Relaxed structures: Bi3InTe6

In Bi3InTe6, one Bi atom in 9 (site 3 of 3) was replaced by Ge, Zr or Sb. All runs used one cell of 30 atoms, in which the atoms and the lattice relaxed.

Ge substituting for Bi (site 3 of 3) in Bi3InTe6 (Cm), 1 in 9, relaxed in rVV10:
30
Lattice="-6.6332 -3.8297 0.0996 6.6574 -3.8715 -0.0498 1.9823 1.1445 20.295" pbc="T T T"
Te 4.548 -2.524 2.042
Te -4.312 -2.489 2.142
Te 0.113 -2.5 2.092
In 2.124 -1.334 4.039
In -0.069 -5.194 4.089
In -2.303 -1.329 4.121
Te -2.279 -3.91 5.606
Te 2.132 -3.89 5.557
Te -0.065 -0.038 5.57
Te 4.24 -2.83 8.256
Te -0.307 -2.614 8.306
Te -4.506 -2.601 8.35
Ge -2.377 -1.373 9.909
Bi 2.05 -1.387 9.942
Bi -0.152 -5.232 9.992
Te 2.096 -3.961 12.026
Te -0.188 -0.109 12.014
Te -2.358 -3.906 12.076
Bi 4.297 -2.632 14.036
Bi -0.107 -2.664 14.085
Bi -4.585 -2.647 14.135
Te -0.095 -5.197 15.903
Te 2.109 -1.355 15.853
Te -2.323 -1.341 15.877
Te 2.041 -3.967 18.529
Te -0.198 -0.114 18.522
Te -2.391 -3.95 18.579
Bi -0.207 -2.692 20.311
Bi 4.223 -2.705 20.261
Bi -4.645 -2.682 20.362

Zr substituting for Bi (site 3 of 3) in Bi3InTe6 (Cm), 1 in 9, spin-polarized, relaxed in rVV10:
30
Lattice="-6.6776 -3.8553 0.008 6.6684 -3.8395 -0.004 2.2064 1.2739 20.3891" pbc="T T T"
Te -4.467 -2.579 2.012
Te -0.005 -2.553 2.014
Te 4.455 -2.567 2.01
In -0.01 -5.143 4.023
In -2.233 -1.289 4.041
In 2.209 -1.277 4.019
Te -2.232 -3.865 5.507
Te 2.205 -3.84 5.503
Te -0.009 -0.005 5.519
Te 4.435 -2.768 8.402
Te -4.282 -2.472 8.4
Te -0.189 -2.47 8.406
Bi -0.012 -5.139 9.983
Bi 2.212 -1.28 9.979
Zr -2.23 -1.288 10.187
Te 2.325 -3.923 11.979
Te -2.244 -3.72 11.983
Te -0.132 -0.076 11.986
Bi -4.452 -2.57 14.203
Bi -0.007 -2.569 14.192
Bi 4.44 -2.561 14.188
Te -0.021 -5.14 15.933
Te -2.228 -1.287 15.922
Te 2.206 -1.288 15.929
Te -2.242 -3.867 18.582
Te 2.198 -3.847 18.578
Te -0.022 -0.013 18.577
Bi -0.026 -2.581 20.367
Bi 4.421 -2.571 20.363
Bi 2.205 1.273 20.369

Sb substituting for Bi (site 3 of 3) in Bi3InTe6 (Cm), 1 in 9, relaxed in rVV10:
30
Lattice="-6.6651 -3.8481 0.1221 6.69 -3.8913 -0.061 1.9418 1.1211 20.4034" pbc="T T T"
Te 4.594 -2.52 1.991
Te -4.299 -2.482 2.129
Te 0.14 -2.501 2.052
In 2.086 -1.376 4.036
In -0.123 -5.245 4.097
In -2.379 -1.374 4.158
Te 2.077 -3.943 5.546
Te -0.125 -0.072 5.536
Te -2.351 -3.969 5.607
Te 4.227 -2.794 8.285
Te -0.281 -2.682 8.346
Te -4.627 -2.671 8.402
Bi 2.027 -1.413 10.046
Bi -0.186 -5.277 10.107
Sb -2.427 -1.401 10.054
Te 2.066 -3.986 12.112
Te -0.19 -0.11 12.109
Te -2.394 -3.957 12.173
Bi 4.3 -2.675 14.142
Bi -0.142 -2.678 14.203
Bi -4.613 -2.663 14.266
Te 2.103 -1.372 15.931
Te -0.112 -5.233 15.992
Te -2.348 -1.356 15.982
Te 2.028 -3.998 18.646
Te -0.211 -0.122 18.648
Te -2.424 -3.984 18.707
Bi -0.244 -2.73 20.429
Bi 4.204 -2.737 20.368
Bi -4.7 -2.714 20.491
